Relaxed structures: Pnma SrIn2O4(001) on C2/c BiVO4(110)

2 cells of SrIn2O4(001) on 2 of BiVO4(110), with [010] along [1-10]; the film is strained by +4.7% and −4.1% in the plane and −0.1% along its normal. The learned potential PET-MAD placed the film on the substrate, for up to three pairs of terminations. DFT then relaxed up to 6 Å on each side of the interface, with the rest of the substrate held and the rest of the film rigid, and the same atoms of each slab alone.

The interface (16 Bi, 32 In, 128 O, 16 Sr and 16 V atoms), relaxed in r2SCAN+rVV10:
208
Lattice="-2.5544 6.323 0 -7.6664 -6.323 0 0 0 56" pbc="T T F"
O -4.667 -2.325 7.458
O -2.111 3.998 7.458
Bi -6.342 -4.201 7.692
Bi -3.786 2.122 7.692
O -8.31 -0.037 7.871
O -3.2 -0.037 7.871
O -5.653 1.022 8.335
O -0.542 1.022 8.335
V -8.828 -1.511 8.534
V -3.718 -1.511 8.534
O -7.395 -2.547 8.829
O -4.839 3.776 8.829
O -5.26 -4.105 9.543
O -2.704 2.218 9.543
V -6.404 1.169 9.834
V -1.294 1.169 9.834
O -9.644 -1.286 10.072
O -4.534 -1.286 10.072
O -7.072 -0.229 10.601
O -1.962 -0.229 10.601
O -7.771 -4.564 10.868
Bi -6.339 -2.432 10.929
O -5.215 1.76 10.868
Bi -3.783 3.891 10.929
Bi -8.916 0.146 12.179
Bi -3.806 0.146 12.179
O -5.08 -4.097 12.294
O -2.524 2.226 12.294
O -8.228 -2.155 12.522
O -3.117 -2.155 12.522
O -5.672 -1.178 12.954
O -3.116 5.145 12.954
V -6.385 2.811 13.311
V -1.274 2.811 13.311
O -7.664 -4.643 13.602
O -5.108 1.68 13.602
O -7.663 0.281 14.198
O -2.552 0.281 14.198
V -6.386 -0.85 14.489
V -1.275 -0.85 14.489
O -4.543 -3.183 14.846
O -1.988 3.14 14.846
O -7.099 -2.207 15.278
O -4.543 4.116 15.278
O -5.109 -0.305 15.522
O -2.553 6.018 15.522
Bi -6.386 -4.543 15.653
Bi -3.83 1.78 15.653
Bi -8.941 -1.89 16.827
Bi -3.831 -1.89 16.827
O -7.663 0.195 16.959
O -2.553 0.195 16.959
O -8.229 -4.226 17.202
O -5.673 2.097 17.202
O -5.674 -3.249 17.634
O -3.118 3.074 17.634
V -6.386 0.74 17.991
V -1.276 0.74 17.991
O -5.109 -0.391 18.282
O -2.553 5.932 18.282
O -7.664 -1.79 18.878
O -2.554 -1.79 18.878
V -6.387 -2.921 19.169
V -3.831 3.402 19.169
O -7.099 1.069 19.526
O -1.989 1.069 19.526
O -7.042 -4.285 19.992
O -4.546 2.072 19.987
O -5.146 -2.32 20.147
O -2.571 3.984 20.214
Bi -8.925 -0.375 20.258
Bi -3.909 -0.277 20.373
Bi -1.228 2.288 21.491
Bi -6.47 2.252 21.567
O -7.672 -1.811 21.745
O -2.579 -1.785 21.744
O -5.732 0.091 21.845
O -0.46 0.127 21.803
O -3 1.053 22.273
V -3.764 5.11 22.592
V -6.445 -1.248 22.795
O -5.228 -2.421 22.875
O -8.13 1.084 22.897
O -2.413 4.004 22.889
O -5.166 2.347 23.385
O -7.894 -3.946 23.811
V -3.841 1.32 23.788
O -1.678 -0.887 24.163
V -6.439 -4.789 24.294
O -7.125 -1.187 24.384
O -4.457 -0.168 24.373
Bi -3.599 -2.134 24.675
Bi -9.155 -2.308 24.804
O -2.812 2.109 24.833
O -5.493 -3.78 25.316
O -9.356 0.193 25.34
O -5.126 1.798 26.577
O -3.774 -1.525 26.709
Sr -7.256 0.844 27.062
O -3.085 4.163 27.094
Sr -6.005 -2.367 27.369
O -1.875 0.962 27.392
In -3.869 0.439 27.596
In -2.68 6.156 27.636
In -5.015 3.476 27.842
O -8.23 -1.401 27.914
In -1.537 2.922 27.909
O -7.014 -4.476 27.992
O -5.548 -0.341 28.754
O -6.886 2.736 28.825
O -3.925 2.068 29.221
O -2.645 -1.216 29.276
O -2.474 6.076 29.78
O -1.245 2.956 29.945
In -6.905 -4.503 30.189
In -4.441 -1.812 30.232
In -8.203 -1.303 30.181
In -5.748 1.349 30.204
Sr -2.217 0.774 30.673
O -6.387 -2.467 30.833
Sr -3.476 3.978 30.785
O -7.661 0.671 30.899
O -4.586 -0.031 31.461
O -5.871 3.103 31.488
O -7.77 -4.779 32.197
O -9.047 -1.618 32.197
O -1.898 -0.896 32.769
O -3.176 2.265 32.769
Sr -5.402 -3.949 32.952
Sr -6.68 -0.788 32.952
In -3.733 0.251 33.441
In -5.01 3.413 33.441
In -1.257 2.927 33.457
In -2.535 6.088 33.457
O -4.455 -1.819 33.829
O -5.732 1.343 33.829
O -7.147 -2.717 34.484
O -8.425 0.445 34.484
O -1.023 1.196 34.914
O -2.3 4.358 34.914
O -3.716 0.302 35.572
O -4.994 3.464 35.572
In -6.914 -4.442 35.943
In -8.191 -1.281 35.943
In -4.436 -1.772 35.959
In -5.713 1.39 35.959
Sr -1.492 -0.729 36.448
Sr -2.77 2.432 36.448
O -4.995 -3.785 36.632
O -6.272 -0.624 36.632
O -8.07 -3.061 37.202
O -9.347 0.1 37.202
O -3.599 -1.479 37.947
O -4.876 1.682 37.947
O -1.802 0.957 38.518
O -3.079 4.118 38.518
Sr -5.966 -2.307 38.7
Sr -7.243 0.854 38.7
In -3.721 0.299 39.206
In -1.242 2.969 39.191
In -4.998 3.461 39.206
In -2.519 6.13 39.191
O -6.911 -4.442 39.577
O -8.188 -1.281 39.577
O -5.497 -0.382 40.235
O -6.775 2.78 40.235
O -2.676 -1.136 40.665
O -3.953 2.026 40.665
O -1.26 2.922 41.32
O -2.537 6.083 41.32
In -6.927 -4.491 41.708
In -4.452 -1.815 41.693
In -8.204 -1.33 41.708
In -5.729 1.346 41.693
Sr -2.207 0.791 42.197
Sr -3.484 3.953 42.197
O -6.369 -2.478 42.382
O -7.646 0.683 42.382
O -4.576 -0.037 42.952
O -5.853 3.125 42.952
O -7.78 -4.773 43.666
O -9.057 -1.612 43.666
O -1.904 -0.913 44.299
O -3.181 2.249 44.299
Sr -5.441 -3.94 44.441
Sr -6.718 -0.779 44.441
In -1.234 2.957 44.934
In -2.512 6.118 44.934
In -3.715 0.239 44.968
In -4.992 3.4 44.968
O -4.426 -1.825 45.272
O -5.703 1.337 45.272
O -7.127 -2.708 45.961
O -8.405 0.454 45.961
O -1.143 1.181 46.298
O -2.421 4.342 46.298
O -3.754 0.106 47.224
O -5.031 3.268 47.224
In -4.892 -1.733 47.313
In -6.17 1.428 47.313
In -7.096 -4.39 47.59
In -8.373 -1.228 47.59
Sr -1.524 -0.829 47.729
Sr -2.802 2.333 47.729
O -5.139 -3.651 47.989
O -6.416 -0.49 47.989
O -8.447 -3.094 48.533
O -9.725 0.068 48.533

The strained slab of Pnma SrIn2O4(001) alone (32 In, 64 O and 16 Sr atoms), relaxed in r2SCAN+rVV10:
112
Lattice="-2.5544 6.323 0 -7.6664 -6.323 0 0 0 35.84" pbc="T T F"
O -3.942 -1.524 6.963
O -5.217 1.637 6.963
O -1.912 1.078 7.512
O -3.191 4.24 7.511
Sr -5.971 -2.395 7.761
Sr -7.246 0.766 7.76
In -3.867 0.339 7.918
In -5.145 3.501 7.917
In -0.383 -0.162 8.185
In -1.664 2.999 8.186
O -6.933 -4.623 8.28
O -8.213 -1.46 8.28
O -4.318 -3.56 9.199
O -5.596 -0.399 9.2
O -2.634 -1.122 9.526
O -3.91 2.039 9.526
O -1.213 2.921 10.226
O -2.49 6.082 10.227
In -6.891 -4.502 10.535
In -8.168 -1.34 10.535
In -4.407 -1.789 10.565
In -5.684 1.373 10.565
Sr -2.221 0.805 11.065
Sr -3.499 3.967 11.065
O -6.356 -2.492 11.199
O -7.634 0.67 11.199
O -4.56 -0.031 11.825
O -5.837 3.131 11.825
O -7.749 -4.778 12.543
O -9.026 -1.617 12.543
O -1.877 -0.895 13.115
O -3.155 2.267 13.115
Sr -5.381 -3.948 13.297
Sr -6.659 -0.787 13.297
In -3.712 0.252 13.787
In -1.236 2.928 13.803
In -4.989 3.414 13.787
In -2.514 6.089 13.803
O -4.434 -1.818 14.175
O -5.711 1.344 14.175
O -7.126 -2.716 14.83
O -8.403 0.446 14.83
O -1.002 1.198 15.26
O -2.279 4.359 15.26
O -3.695 0.303 15.918
O -4.973 3.465 15.918
In -6.893 -4.441 16.289
In -4.415 -1.771 16.305
In -8.17 -1.28 16.289
In -5.692 1.391 16.305
Sr -1.471 -0.728 16.794
Sr -2.749 2.433 16.794
O -4.974 -3.784 16.977
O -6.251 -0.623 16.977
O -8.049 -3.06 17.548
O -9.326 0.101 17.548
O -3.578 -1.478 18.293
O -4.855 1.683 18.293
O -1.78 0.958 18.864
O -3.058 4.119 18.864
Sr -5.945 -2.306 19.046
Sr -7.222 0.855 19.046
In -1.221 2.97 19.537
In -2.498 6.131 19.537
In -3.7 0.301 19.552
In -4.977 3.462 19.552
O -6.89 -4.441 19.923
O -8.167 -1.28 19.923
O -5.476 -0.381 20.581
O -6.754 2.781 20.581
O -2.654 -1.134 21.011
O -3.932 2.027 21.011
O -1.238 2.923 21.666
O -2.516 6.084 21.666
In -4.431 -1.814 22.039
In -5.708 1.347 22.039
In -6.906 -4.49 22.054
In -8.183 -1.329 22.054
Sr -2.186 0.792 22.543
Sr -3.463 3.954 22.543
O -6.348 -2.477 22.728
O -7.625 0.685 22.728
O -4.555 -0.036 23.298
O -5.832 3.126 23.298
O -7.759 -4.772 24.012
O -9.036 -1.611 24.012
O -1.883 -0.911 24.645
O -3.16 2.25 24.645
Sr -5.42 -3.939 24.787
Sr -6.697 -0.778 24.787
In -3.694 0.24 25.313
In -1.213 2.958 25.28
In -4.971 3.401 25.313
In -2.49 6.119 25.28
O -4.405 -1.824 25.618
O -5.682 1.338 25.618
O -7.106 -2.707 26.307
O -8.384 0.455 26.307
O -1.122 1.182 26.644
O -2.4 4.343 26.644
O -3.733 0.107 27.57
O -5.01 3.269 27.57
In -4.871 -1.732 27.659
In -6.149 1.429 27.659
In -7.075 -4.389 27.936
In -8.352 -1.227 27.936
Sr -1.503 -0.827 28.075
Sr -2.781 2.334 28.075
O -5.118 -3.65 28.335
O -6.395 -0.489 28.335
O -8.426 -3.093 28.879
O -9.704 0.069 28.879
